Relaxed point defects in K2SrSnTe4 (P21212)

Each is one defect in a periodic cell, named by the atoms that it adds and removes. Nearby atoms may have rearranged, and its site needn't be the most stable one. Unless it was free, the lattice is the bulk crystal's, which may come from another functional.

One Te vacancy (K12Sn6Sr6Te23, charge +2), relaxed in r2SCAN+rVV10:
47
Lattice="8.0442 -8.3582 0 8.0442 0 -8.7115 8.0442 8.3582 8.7115" pbc="T T T"
Te 14.248 -5.46 -8.053
K 8.032 0.009 -7.142
Sr 11.894 -4.099 -5.992
Sn 15.458 -4.789 -5.739
Te 14.576 -2.376 -4.863
Te 9.684 2.359 -4.876
Te 13.581 -6.51 -3.982
Te 13.498 1.614 -3.877
Te 10.564 -1.866 -3.754
Sr 8.049 -0.003 -2.898
Sr 16.108 -0.049 -2.733
K 7.979 -4.17 -2.25
Sn 12.054 -0.097 -2.193
Sn 4.062 0.001 -2.242
K 16.039 4.15 -2.105
K 16.161 -4.194 -1.956
K 12.209 -4.18 -1.786
K 12.033 4.103 -1.654
Te 10.302 -6.874 -0.76
Te 21.932 -1.401 -0.767
Te 18.288 1.368 -0.76
Te 5.902 -1.387 -0.734
Te 10.199 1.241 -0.651
Te 13.867 -1.43 -0.607
Te 17.86 5.612 0.6
Te 17.953 -2.768 0.696
Te 14.231 2.794 0.679
Te 6.187 2.846 0.768
K 8.021 0.031 1.745
K 16.135 0.028 1.673
K 3.953 -0.044 1.997
K 20.124 0.016 1.974
K 12.206 0.142 2.139
Sn 16.064 4.205 2.18
Sn 8.107 4.203 2.255
Sr 12.092 4.196 2.803
Sr 12.29 -4.182 3.013
Te 14.627 6.018 3.733
Te 17.521 2.438 3.777
Te 14.746 -2.348 3.857
Te 9.519 2.435 3.87
Te 10.607 -1.776 4.781
Te 10.652 6.708 4.816
Te 13.577 1.836 4.929
Sr 16.113 0.015 5.901
Sn 12.085 0.006 6.407
K 11.962 4.213 6.942

One Te vacancy (K12Sn6Sr6Te23, charge -2), relaxed in r2SCAN+rVV10:
47
Lattice="8.0442 -8.3582 0 8.0442 0 -8.7115 8.0442 8.3582 8.7115" pbc="T T T"
Te 14.283 -5.478 -8.002
K 7.98 0.086 -6.754
Sn 16.332 -4.306 -6.35
Sr 12.279 -4.171 -5.859
Te 14.707 -2.257 -5.021
Te 14.193 -6.418 -4.012
Te 10.586 -1.665 -3.988
Te 13.359 1.864 -3.941
Te 18.63 -1.83 -3.826
Sr 15.996 0.008 -2.982
Sr 7.984 -0.252 -2.584
Sn 3.966 0.239 -2.363
Sn 12.021 0.029 -2.323
K 16.06 -4.105 -2.195
K 16.139 4.162 -2.115
K 8.028 -4.281 -1.967
K 11.991 -4.255 -1.826
K 12.177 4.224 -1.646
Te 10.201 1.528 -0.867
Te 13.884 -1.326 -0.787
Te 18.194 1.283 -0.761
Te 5.704 -1.402 -0.719
Te 21.974 -1.382 -0.606
Te 10.119 -6.871 -0.317
Te 9.875 -2.629 0.488
Te 6.144 2.852 0.625
Te 17.903 -2.828 0.698
Te 14.266 2.806 0.813
Te 17.919 5.551 0.765
K 7.998 0.002 1.495
K 16.093 -0.045 1.784
K 4.153 -0.092 1.994
K 11.975 -0.004 1.98
Sn 7.982 4.169 2.216
K 20.151 0.055 2.252
Sn 16.16 4.144 2.353
Sr 11.853 -4.181 2.561
Sr 11.992 4.183 2.915
Te 9.439 2.301 3.718
Te 14.464 -2.482 3.76
Te 17.702 2.378 3.944
Te 14.619 5.835 3.956
Te 13.557 1.65 4.875
Te 10.443 6.361 4.898
Sr 16.243 0.009 6.107
Sn 12.084 -0.072 6.497
K 12.07 4.136 7.072

One Te vacancy (K12Sn6Sr6Te23, charge +1, atomic moments summing to 0.6 μB), relaxed in r2SCAN+rVV10:
47
Lattice="8.0442 -8.3582 0 8.0442 0 -8.7115 8.0442 8.3582 8.7115" pbc="T T T"
Te 14.263 -5.489 -8.112
K 8.028 0.026 -7.129
Sr 11.972 -4.072 -6.002
Sn 15.376 -4.827 -5.695
Te 14.61 -2.272 -4.91
Te 9.694 2.358 -4.892
Te 13.621 -6.45 -3.961
Te 10.558 -1.859 -3.753
Te 13.52 1.671 -3.82
Sr 8.03 0.002 -2.878
Sr 16.096 -0.074 -2.774
K 7.975 -4.174 -2.226
Sn 12.055 -0.087 -2.206
Sn 4.079 0.008 -2.244
K 16.058 4.155 -2.115
K 16.135 -4.19 -2.022
K 12.168 -4.202 -1.775
K 12.022 4.102 -1.658
Te 21.928 -1.413 -0.767
Te 18.27 1.349 -0.777
Te 10.244 -6.91 -0.731
Te 5.91 -1.429 -0.688
Te 10.205 1.248 -0.651
Te 13.862 -1.432 -0.614
Te 17.87 5.619 0.613
Te 17.941 -2.776 0.68
Te 14.234 2.822 0.698
Te 6.188 2.841 0.75
K 8.025 0.02 1.702
K 16.137 0.032 1.683
K 3.979 -0.022 2.015
K 20.127 0.039 2.002
K 12.196 0.146 2.132
Sn 8.095 4.2 2.246
Sn 16.083 4.219 2.198
Sr 12.071 4.217 2.827
Sr 12.264 -4.213 2.994
Te 14.623 6.021 3.746
Te 14.718 -2.359 3.84
Te 9.512 2.414 3.841
Te 17.561 2.457 3.78
Te 10.622 -1.786 4.777
Te 10.627 6.635 4.85
Te 13.577 1.818 4.904
Sr 16.132 0.007 5.907
Sn 12.088 -0.001 6.402
K 11.999 4.198 6.975

One Sr vacancy (K12Sn6Sr5Te24, charge -2), relaxed in r2SCAN+rVV10:
47
Lattice="8.0442 -8.3582 0 8.0442 0 -8.7115 8.0442 8.3582 8.7115" pbc="T T T"
Te 14.341 -5.507 -7.991
K 8.051 -0.002 -6.663
Sr 12.105 -4.133 -5.859
Te 14.727 -2.382 -4.943
Te 9.604 2.483 -4.879
Te 10.589 -1.709 -3.852
Te 13.548 -6.644 -3.85
Te 18.68 -1.772 -3.82
Te 13.542 1.763 -3.808
Sr 16.055 -0.086 -2.862
Sn 4.051 0.007 -2.214
Sn 12.025 -0.001 -2.218
K 16.02 -4.599 -2.124
K 8.056 -3.674 -2.12
K 16.084 4.171 -2.091
K 12.038 -4.207 -1.763
K 12.103 4.222 -1.725
Te 10.206 -6.964 -0.685
Te 13.922 -1.433 -0.744
Te 21.997 -1.323 -0.675
Te 18.247 1.323 -0.743
Te 5.624 -1.492 -0.553
Te 10.411 1.49 -0.592
Te 17.854 -2.806 0.648
Te 14.207 2.74 0.641
Te 10.025 -2.743 0.699
Te 6.122 2.82 0.744
Te 17.876 5.534 0.722
K 8.031 -0.006 1.393
K 16.086 0.001 1.675
K 12.11 -0.047 2.073
K 20.106 -0.001 2.104
K 3.971 0.058 2.125
Sn 8.186 -4.143 2.222
Sn 8.014 4.171 2.232
Sn 15.996 4.154 2.204
Sr 11.984 4.076 2.699
Sr 12.11 -4.138 2.851
Te 14.451 5.85 3.743
Te 14.669 -2.372 3.841
Te 9.441 2.359 3.802
Te 17.517 2.453 3.819
Te 13.52 1.776 4.863
Te 10.572 6.595 4.901
Sr 16.138 0.093 5.925
Sn 12.102 -0.01 6.456
K 12.031 4.123 7.007

One Sr vacancy (K12Sn6Sr5Te24, charge -1, atomic moments summing to 0.6 μB), relaxed in r2SCAN+rVV10:
47
Lattice="8.0442 -8.3582 0 8.0442 0 -8.7115 8.0442 8.3582 8.7115" pbc="T T T"
Te 14.334 -5.512 -8.009
K 8.038 0.002 -6.68
Sr 12.099 -4.116 -5.916
Te 14.705 -2.4 -4.922
Te 9.558 2.482 -4.857
Te 13.51 -6.656 -3.862
Te 10.605 -1.698 -3.854
Te 18.674 -1.772 -3.816
Te 13.524 1.769 -3.819
Sr 16.062 -0.066 -2.861
Sn 4.034 -0.025 -2.205
Sn 12.041 0.005 -2.211
K 16.025 -4.543 -2.078
K 8.061 -3.713 -2.107
K 16.089 4.169 -2.093
K 12.045 -4.197 -1.754
K 12.109 4.227 -1.72
Te 10.214 -6.962 -0.691
Te 13.927 -1.427 -0.74
Te 21.997 -1.328 -0.673
Te 18.249 1.336 -0.735
Te 5.648 -1.501 -0.563
Te 10.405 1.484 -0.595
Te 14.237 2.723 0.632
Te 17.859 -2.812 0.653
Te 10.011 -2.744 0.696
Te 17.87 5.572 0.707
Te 6.111 2.817 0.751
K 8.034 -0.002 1.424
K 16.102 -0.004 1.694
K 12.119 -0.057 2.082
K 20.094 -0.02 2.074
K 3.981 0.07 2.119
Sn 8.167 -4.14 2.208
Sn 8.012 4.168 2.229
Sn 16.013 4.159 2.192
Sr 11.998 4.061 2.691
Sr 12.096 -4.132 2.859
Te 14.669 -2.382 3.846
Te 9.446 2.36 3.8
Te 17.546 2.477 3.84
Te 14.475 5.847 3.755
Te 13.523 1.774 4.866
Te 10.58 6.586 4.886
Sr 16.127 0.078 5.925
Sn 12.099 -0.008 6.464
K 12.026 4.121 6.986

One Sn vacancy (K12Sn5Sr6Te24, charge -4), relaxed in r2SCAN+rVV10:
47
Lattice="8.0442 -8.3582 0 8.0442 0 -8.7115 8.0442 8.3582 8.7115" pbc="T T T"
Te 13.97 -5.73 -8.207
K 7.958 0.225 -7
K 12.08 -0.001 -6.391
Sr 12.367 -4.145 -5.989
Te 14.568 -2.209 -4.873
Te 9.56 2.155 -4.723
Te 13.615 -6.656 -3.885
Te 18.593 -1.761 -3.902
Te 10.636 -1.896 -3.731
Te 13.522 1.942 -3.675
Sr 15.961 -0.05 -3.021
Sr 8.205 0.007 -2.754
K 16.064 -4.158 -2.38
Sn 4.041 0.035 -2.264
Sn 12.094 -0.022 -2.214
K 16.043 4.163 -2.104
K 8.092 -4.13 -1.708
K 12.243 -4.132 -1.683
K 11.898 4.195 -1.737
Te 21.921 -1.465 -0.76
Te 18.103 1.305 -0.84
Te 10.263 -6.945 -0.702
Te 5.795 -1.401 -0.696
Te 14.062 -1.284 -0.683
Te 10.318 1.409 -0.584
Te 10.188 -2.736 0.58
Te 17.876 -2.773 0.71
Te 6.219 2.684 0.722
Te 14.257 2.904 0.745
Te 17.917 5.648 0.726
K 8.173 -0.27 1.624
K 16.077 0.056 1.743
K 12.076 -0.175 2.002
K 20.09 0.109 1.96
Sn 7.987 4.154 2.213
Sn 16.13 4.255 2.287
Sr 11.784 -4.303 2.767
Sr 12.051 4.209 2.814
Te 14.546 -2.449 3.778
Te 9.497 2.433 3.802
Te 17.616 2.488 3.849
Te 14.629 5.979 3.867
Te 13.486 1.705 4.76
Te 10.545 6.635 4.859
Sr 16.059 0.09 5.966
Sn 12.024 -0.025 6.432
K 11.994 4.115 7.008

One Sn vacancy (K12Sn5Sr6Te24, charge -3, atomic moments summing to 0.5 μB), relaxed in r2SCAN+rVV10:
47
Lattice="8.0442 -8.3582 0 8.0442 0 -8.7115 8.0442 8.3582 8.7115" pbc="T T T"
Te 14.012 -5.676 -8.136
K 7.948 0.189 -7.023
K 12.042 -0.013 -6.456
Sr 12.306 -4.147 -5.971
Te 14.616 -2.219 -4.964
Te 9.589 2.174 -4.798
Te 13.596 -6.625 -3.888
Te 18.623 -1.768 -3.878
Te 10.677 -1.932 -3.692
Te 13.557 1.906 -3.694
Sr 15.997 -0.066 -2.985
Sr 8.192 0.016 -2.839
K 16.062 -4.182 -2.392
Sn 4.05 0.039 -2.273
Sn 12.105 -0.01 -2.235
K 16.053 4.166 -2.095
K 8.046 -4.153 -1.773
K 11.945 4.178 -1.711
K 12.16 -4.204 -1.639
Te 21.92 -1.442 -0.751
Te 18.12 1.318 -0.82
Te 10.246 -6.982 -0.703
Te 5.824 -1.374 -0.715
Te 13.995 -1.366 -0.704
Te 10.305 1.376 -0.626
Te 17.888 -2.782 0.695
Te 10.074 -2.728 0.696
Te 6.21 2.734 0.714
Te 14.238 2.881 0.746
Te 17.904 5.641 0.735
K 8.121 -0.12 1.611
K 16.076 0.04 1.719
K 12.085 -0.121 2.04
K 20.096 0.112 1.968
Sn 8.007 4.166 2.213
Sn 16.113 4.237 2.282
Sr 11.886 -4.304 2.822
Sr 12.053 4.223 2.83
Te 14.576 -2.436 3.789
Te 9.499 2.432 3.805
Te 17.595 2.484 3.857
Te 14.636 5.98 3.863
Te 13.486 1.727 4.794
Te 10.561 6.632 4.87
Sr 16.06 0.068 5.942
Sn 12.031 -0.012 6.446
K 12.012 4.128 7.033

One interstitial Te atom (K12Sn6Sr6Te25, charge -2), relaxed in r2SCAN+rVV10:
49
Lattice="8.0442 -8.3582 0 8.0442 0 -8.7115 8.0442 8.3582 8.7115" pbc="T T T"
Te 14.175 -5.544 -8.004
K 7.969 -0.015 -6.957
Sn 16.05 -4.232 -6.463
Sr 12.032 -4.225 -5.852
Te 14.619 -2.45 -4.859
Te 9.418 2.361 -4.822
Te 13.438 -6.741 -4.07
Te 13.567 1.811 -4.019
Te 10.556 -1.79 -3.81
Te 18.572 -1.798 -3.691
Sr 16.04 0.025 -2.801
Sr 7.966 0.06 -2.72
Sn 12.119 0.032 -2.356
Sn 3.922 -0.162 -2.336
Sn 20.107 -0.007 -2.176
K 16.046 4.165 -2.167
K 8.05 -4.243 -2.08
K 16.151 -4.197 -1.986
K 12.1 -4.458 -1.677
K 12.16 4.144 -1.668
Te 5.878 -1.656 -0.796
Te 13.836 -1.496 -0.802
Te 10.089 -7.087 -0.71
Te 21.989 -1.378 -0.662
Te 10.307 1.336 -0.734
Te 18.218 1.353 -0.655
Te 6.251 1.553 -0.062
Te 18.174 -2.773 0.623
Te 9.957 -2.974 0.725
Te 14.26 2.68 0.672
Te 17.863 5.522 0.711
Te 14.42 -4.296 1.15
K 16.098 -0.144 1.633
K 8.259 -0.249 1.785
K 3.972 -0.086 2.005
K 20.04 -0.146 2.035
K 12.094 -0.054 2.089
Sn 16.059 4.096 2.237
Sr 12.069 4.019 2.806
Sn 8.59 4.68 2.88
Sr 11.928 -4.093 3.12
Te 9.607 2.107 3.846
Te 17.523 2.333 3.815
Te 14.588 5.85 3.813
Te 14.355 -2.1 3.972
Te 10.401 6.341 4.744
Te 13.53 1.825 4.999
Sr 16.053 -0.031 5.87
K 11.915 4.11 6.998

One interstitial Te atom (K12Sn6Sr6Te25, charge -1, atomic moments summing to 0.6 μB), relaxed in r2SCAN+rVV10:
49
Lattice="8.0442 -8.3582 0 8.0442 0 -8.7115 8.0442 8.3582 8.7115" pbc="T T T"
Te 14.187 -5.541 -8.01
K 7.985 -0.025 -6.977
Sn 16.049 -4.225 -6.46
Sr 12.016 -4.223 -5.876
Te 14.601 -2.467 -4.852
Te 9.409 2.351 -4.831
Te 13.432 -6.798 -4.07
Te 13.562 1.815 -4.01
Te 10.566 -1.79 -3.801
Te 18.571 -1.761 -3.719
Sr 16.022 0.031 -2.78
Sr 7.997 0.036 -2.709
Sn 3.949 -0.133 -2.346
Sn 12.109 0.047 -2.348
Sn 20.098 0.007 -2.169
K 8.041 -4.242 -2.105
K 16.052 4.173 -2.117
K 16.186 -4.193 -1.992
K 12.111 -4.414 -1.73
K 12.151 4.15 -1.661
Te 5.779 -1.672 -0.856
Te 10.16 -7.107 -0.756
Te 13.837 -1.464 -0.803
Te 21.959 -1.374 -0.652
Te 10.307 1.346 -0.717
Te 18.199 1.342 -0.647
Te 6.257 1.435 -0.053
Te 9.931 -2.966 0.704
Te 18.161 -2.763 0.672
Te 14.262 2.691 0.686
Te 17.879 5.527 0.704
Te 14.337 -4.361 1.045
K 16.084 -0.134 1.673
K 8.319 -0.221 1.879
K 3.966 -0.094 2.048
K 20.031 -0.121 2.019
K 12.141 -0.052 2.085
Sn 16.072 4.108 2.234
Sn 8.464 4.569 2.748
Sr 12.107 4.063 2.819
Sr 11.911 -4.093 3.115
Te 17.521 2.345 3.827
Te 14.618 5.877 3.802
Te 9.628 2.216 3.92
Te 14.427 -2.178 4.02
Te 10.478 6.444 4.806
Te 13.53 1.797 4.97
Sr 16.042 -0.032 5.891
K 11.88 4.054 6.976

One interstitial K atom (K13Sn6Sr6Te24, charge +1), relaxed in r2SCAN+rVV10:
49
Lattice="8.0442 -8.3582 0 8.0442 0 -8.7115 8.0442 8.3582 8.7115" pbc="T T T"
Te 14.112 -5.559 -8.014
K 7.858 0.022 -7.022
K 11.438 0.014 -6.592
Sn 16.039 -4.296 -6.51
Sr 12.04 -4.112 -5.921
Te 14.706 -2.4 -4.938
Te 9.421 2.364 -4.829
Te 13.511 -6.64 -3.868
Te 10.526 -1.777 -3.779
Te 13.433 1.799 -3.793
Te 18.667 -1.736 -3.744
Sr 7.975 -0.027 -2.738
Sr 16.059 0.042 -2.736
Sn 3.967 -0.016 -2.273
Sn 11.996 -0.01 -2.215
K 7.909 -4.21 -2.111
K 16.101 -4.155 -2.123
K 16.069 4.23 -2.095
K 12.004 -4.243 -1.897
K 12.054 4.164 -1.619
Te 10.165 -6.985 -0.776
Te 13.865 -1.405 -0.765
Te 21.918 -1.373 -0.702
Te 18.257 1.456 -0.718
Te 5.757 -1.362 -0.63
Te 10.193 1.372 -0.635
Te 9.933 -3.219 0.576
Te 6.045 3.267 0.604
Te 17.955 -2.74 0.671
Te 14.262 2.838 0.718
Te 17.849 5.61 0.711
K 16.216 0.042 1.679
K 6.609 0.514 2.028
K 9.401 -0.499 2.079
K 20.067 0.008 2.074
K 12.616 0.064 2.093
Sn 8.017 4.333 2.193
Sn 16.07 4.214 2.29
Sr 12.029 4.178 2.819
Sr 12.012 -4.149 2.961
Te 14.624 -2.326 3.85
Te 9.355 2.453 3.775
Te 14.566 5.965 3.844
Te 17.555 2.467 3.866
Te 10.553 6.579 4.845
Te 13.516 1.858 4.927
Sr 16.059 0 5.881
Sn 12.084 0.078 6.51
K 11.997 4.249 7.019

One interstitial K atom (K13Sn6Sr6Te24, charge +2, atomic moments summing to 0.6 μB), loosely relaxed in r2SCAN+rVV10:
49
Lattice="8.0442 -8.3582 0 8.0442 0 -8.7115 8.0442 8.3582 8.7115" pbc="T T T"
Te 14.097 -5.606 -8.041
K 7.843 0.009 -6.972
Sn 15.977 -4.404 -6.462
K 11.625 -0.031 -6.542
Sr 11.999 -4.122 -5.987
Te 14.699 -2.398 -5.004
Te 9.454 2.353 -4.805
Te 13.547 -6.612 -3.909
Te 10.512 -1.771 -3.8
Te 18.66 -1.736 -3.773
Te 13.427 1.776 -3.812
Sr 7.98 -0.02 -2.762
Sr 16.062 0.053 -2.746
Sn 4.051 0.044 -2.278
K 7.821 -4.165 -2.166
Sn 11.964 -0.002 -2.226
K 16.132 -4.12 -2.094
K 16.056 4.184 -2.11
K 12.11 -4.182 -2.016
K 12.04 4.143 -1.591
Te 13.846 -1.347 -0.761
Te 10.206 -6.949 -0.654
Te 21.895 -1.38 -0.705
Te 18.245 1.463 -0.724
Te 5.779 -1.321 -0.591
Te 10.151 1.346 -0.616
Te 9.966 -3.567 0.5
Te 6.011 3.315 0.611
Te 17.958 -2.71 0.697
Te 14.262 2.847 0.728
Te 17.813 5.649 0.697
K 16.159 0.054 1.673
K 9.385 -0.76 1.965
K 6.801 0.621 2.008
K 20.039 0.016 2.063
K 12.54 0.141 2.129
Sn 8.025 4.348 2.206
Sn 16.044 4.237 2.304
Sr 12.011 4.179 2.829
Sr 12.077 -4.15 3.051
Te 9.368 2.402 3.727
Te 14.655 -2.311 3.885
Te 17.54 2.476 3.871
Te 14.526 5.979 3.856
Te 13.482 1.885 4.939
Te 10.532 6.671 4.93
Sr 15.999 0.055 5.912
Sn 12.07 0.083 6.508
K 11.991 4.277 7.031

One interstitial Sr atom (K12Sn6Sr7Te24, charge +2), relaxed in r2SCAN+rVV10:
49
Lattice="8.0442 -8.3582 0 8.0442 0 -8.7115 8.0442 8.3582 8.7115" pbc="T T T"
Te 14.089 -5.393 -8.047
K 7.593 0.19 -7.242
K 10.294 -0.212 -5.897
Sr 12.063 -4.197 -5.753
Te 14.582 -2.14 -5.123
Te 17.366 -5.659 -4.79
Te 13.302 1.519 -4.137
Te 13.617 -6.646 -3.875
Te 10.581 -2.14 -3.4
Sr 16.072 0.123 -2.891
Sr 8.167 0.076 -2.712
Sn 4.131 -0.106 -2.363
Sn 12.109 -0.162 -2.202
K 8.027 -4.305 -2.133
K 16.158 -3.954 -2.089
K 16.169 4.293 -2.027
K 12.171 4.178 -1.888
K 12.252 -4.392 -1.547
Te 6.042 -1.592 -0.948
Te 21.874 -1.381 -0.796
Te 18.249 1.376 -0.754
Te 14.057 -1.415 -0.739
Te 10.438 1.457 -0.74
Te 10.497 -7.182 -0.509
Te 9.922 -2.905 0.586
Te 14.349 2.836 0.636
Te 18.045 -2.78 0.688
Te 6.479 2.847 0.727
Te 18.043 5.569 0.725
Sr 5.081 0.097 1.486
K 16.146 -0.005 1.674
K 8.718 0.014 1.809
K 12.356 0.023 2.038
K 20.021 0.043 2.017
Sn 7.96 -4.056 2.118
Sn 16.186 4.163 2.228
Sn 8.24 4.272 2.34
Sr 12.057 -4.143 2.78
Sr 12.229 4.22 2.767
Te 14.8 6.052 3.721
Te 14.646 -2.415 3.832
Te 17.576 2.347 3.846
Te 9.633 2.547 3.977
Te 10.589 -1.675 4.763
Te 10.617 6.587 4.822
Te 13.617 1.8 4.855
Sr 16.119 -0.029 5.893
Sn 12.053 0.066 6.38
K 11.965 4.122 6.916

One interstitial Sr atom (K12Sn6Sr7Te24, charge +1, atomic moments summing to 0.6 μB), relaxed in r2SCAN+rVV10:
49
Lattice="8.0442 -8.3582 0 8.0442 0 -8.7115 8.0442 8.3582 8.7115" pbc="T T T"
Te 14.085 -5.38 -8.057
K 7.512 0.202 -7.2
K 10.249 -0.222 -5.851
Sr 12.086 -4.184 -5.746
Te 14.593 -2.094 -5.168
Te 17.407 -5.637 -4.765
Te 13.301 1.486 -4.157
Te 13.673 -6.534 -3.951
Te 10.557 -2.16 -3.361
Sr 16.085 0.095 -2.923
Sr 8.136 0.126 -2.748
Sn 4.148 -0.083 -2.348
Sn 12.109 -0.179 -2.209
K 8.065 -4.311 -2.08
K 16.078 -3.977 -2.115
K 12.162 4.173 -1.898
K 12.2 -4.459 -1.543
Te 6.206 -1.603 -0.903
Te 21.873 -1.397 -0.795
Te 18.261 1.387 -0.774
Te 10.451 1.459 -0.754
Te 14.061 -1.42 -0.738
Te 10.396 -7.169 -0.373
Te 9.977 -2.905 0.618
Te 18.027 -2.785 0.655
Te 6.464 2.855 0.727
Te 14.333 2.856 0.651
Te 18.036 5.573 0.732
Sr 5.036 0.087 1.401
K 8.673 0.001 1.714
K 16.16 0.002 1.684
K 12.353 0.012 2.041
Sn 7.974 -4.057 2.119
K 19.988 0.053 2.062
Sn 16.175 4.179 2.247
Sn 8.238 4.278 2.337
Sr 12.077 -4.191 2.76
Sr 12.2 4.244 2.79
Te 14.634 -2.421 3.828
Te 14.776 6.058 3.756
Te 17.585 2.364 3.865
Te 9.63 2.491 3.918
Te 10.607 -1.686 4.761
Te 10.569 6.517 4.775
Te 13.645 1.793 4.86
Sr 16.183 -0.032 5.934
Sn 12.07 0.067 6.374
K 8.166 4.28 6.653
K 12.031 4.186 6.927

One interstitial Sn atom (K12Sn7Sr6Te24, charge +4), relaxed in r2SCAN+rVV10:
49
Lattice="8.0442 -8.3582 0 8.0442 0 -8.7115 8.0442 8.3582 8.7115" pbc="T T T"
K 7.942 -0.124 -7
K 12.253 -0.378 -6.593
Sr 12.04 -4.422 -6.195
Te 9.726 2.401 -5.272
Te 14.576 -2.582 -4.941
Te 13.861 -6.648 -4.028
Te 10.655 -1.845 -3.946
Te 13.412 1.724 -3.794
Te 18.434 -1.642 -3.682
Sr 8.188 -0.204 -2.857
Sn 4.521 -0.193 -2.479
Sr 15.973 0.148 -2.517
K 8.019 -4.139 -2.259
K 12.212 -4.266 -2.201
Sn 11.985 -0.098 -2.227
K 16.083 -4.179 -2.072
Sn 20.008 0.1 -2.146
K 16.017 4.279 -1.953
K 12.004 4.116 -1.446
Te 10.465 -7.417 -0.857
Te 6.099 -1.501 -0.668
Te 13.766 -1.515 -0.661
Te 21.821 -1.352 -0.666
Te 10.118 1.286 -0.697
Te 18.254 1.512 -0.561
Te 6.34 -5.675 0.453
Te 10.111 -2.885 0.616
Te 17.747 -2.826 0.723
Te 17.879 5.573 0.738
Te 14.231 2.798 0.768
Te 5.909 2.85 0.924
Sn 11.104 -5.492 0.96
K 16.064 0.058 1.707
K 8.056 0.038 1.889
Sn 7.939 -4.159 2.049
K 20.016 -0.09 2.085
K 12.118 0.104 2.096
Sn 16.097 4.146 2.303
Sn 8.023 4.313 2.483
Sr 12.017 4.186 2.831
Sr 12.235 -3.799 3.528
Te 14.572 5.932 3.816
Te 17.574 2.378 3.904
Te 14.775 -2.145 3.998
Te 9.399 2.47 3.961
Te 13.368 1.839 4.9
Te 10.556 6.748 4.991
Sr 15.899 0.176 5.971
K 12 4.243 6.997

One interstitial Sn atom (K12Sn7Sr6Te24, charge +2), relaxed in r2SCAN+rVV10:
49
Lattice="8.0442 -8.3582 0 8.0442 0 -8.7115 8.0442 8.3582 8.7115" pbc="T T T"
Te 14.336 -5.596 -8.069
K 8.201 -0.041 -7.058
Sr 12.072 -4.478 -5.893
Te 17.757 -5.509 -4.913
Te 14.657 -2.462 -4.929
Te 10.824 -1.61 -4.131
Te 13.662 -6.533 -3.851
Te 18.62 -1.59 -3.786
Te 13.607 1.901 -3.517
Sr 8.269 0.065 -3.136
Sr 16.101 -0.031 -2.598
Sn 4.252 -0.05 -2.307
K 7.969 -4.212 -2.211
Sn 12.054 -0.035 -2.16
K 15.925 -4.212 -1.985
K 16.057 4.181 -2
K 11.907 -4.215 -1.818
K 11.969 4.325 -1.672
Te 6.334 -1.371 -1.063
Te 10.153 1.424 -0.805
Te 10.536 -7.124 -0.578
Te 13.773 -1.495 -0.566
Te 21.949 -1.353 -0.634
Te 18.311 1.404 -0.587
Te 9.745 -2.523 0.412
Te 17.756 -2.852 0.75
Te 14.145 2.757 0.714
Te 17.815 5.3 0.71
Te 5.917 2.903 1.03
K 4.334 -1.364 1.351
K 7.989 0.147 1.727
K 16.039 -0.007 1.788
Sn 8.061 -4.004 1.996
K 20.131 -0.088 2.101
K 11.947 0.363 2.093
Sn 16.006 4.022 2.308
Sn 7.986 4.226 2.473
Sr 12.023 -3.323 2.557
Sn 3.987 1.34 2.825
Sr 12.043 4.243 2.861
Te 14.674 5.963 3.748
Te 17.532 2.33 3.944
Te 14.673 -2.309 4.048
Te 9.484 2.431 3.953
Te 13.578 1.807 4.927
Te 10.658 6.622 4.931
Sr 16.163 0.024 6.05
Sn 12.111 0.091 6.545
K 12.089 4.178 7.008

One interstitial Sn atom (K12Sn7Sr6Te24, charge +3, atomic moments summing to 0.6 μB), relaxed in r2SCAN+rVV10:
49
Lattice="8.0442 -8.3582 0 8.0442 0 -8.7115 8.0442 8.3582 8.7115" pbc="T T T"
Te 14.334 -5.632 -8.163
K 7.974 -0.095 -7.003
K 12.233 -0.336 -6.581
Sn 15.957 -4.152 -6.547
Sr 12.037 -4.359 -6.104
Te 9.553 2.427 -5.043
Te 14.558 -2.491 -4.891
Te 13.735 -6.644 -3.974
Te 10.623 -1.812 -3.911
Te 13.449 1.729 -3.812
Te 18.504 -1.669 -3.684
Sr 8.133 -0.139 -2.854
Sr 16.01 0.113 -2.592
Sn 4.377 -0.184 -2.451
K 8 -4.169 -2.214
Sn 12.004 -0.067 -2.228
Sn 20.058 0.082 -2.151
K 12.171 -4.218 -2.082
K 16.091 -4.161 -2.046
K 16.058 4.242 -2.002
K 12.046 4.119 -1.471
Te 10.324 -7.332 -0.915
Te 6.023 -1.476 -0.687
Te 13.795 -1.464 -0.662
Te 21.889 -1.366 -0.685
Te 10.139 1.308 -0.702
Te 18.268 1.482 -0.593
Te 10.001 -2.895 0.665
Te 17.859 -2.799 0.706
Te 17.898 5.57 0.724
Te 14.262 2.785 0.755
Te 6.022 2.915 0.864
Sn 11.06 -5.549 1.055
K 16.093 0.03 1.686
K 8.015 0.073 1.818
K 20.068 -0.078 2.058
K 12.102 0.072 2.102
Sn 16.107 4.153 2.287
Sn 8.081 4.255 2.374
Sr 12.057 4.172 2.828
Sr 12.229 -3.881 3.465
Te 14.604 5.936 3.815
Te 14.791 -2.231 3.913
Te 9.46 2.438 3.918
Te 17.568 2.387 3.895
Te 13.424 1.82 4.897
Te 10.564 6.654 4.911
Sr 15.926 0.067 5.862
K 12.014 4.213 6.997
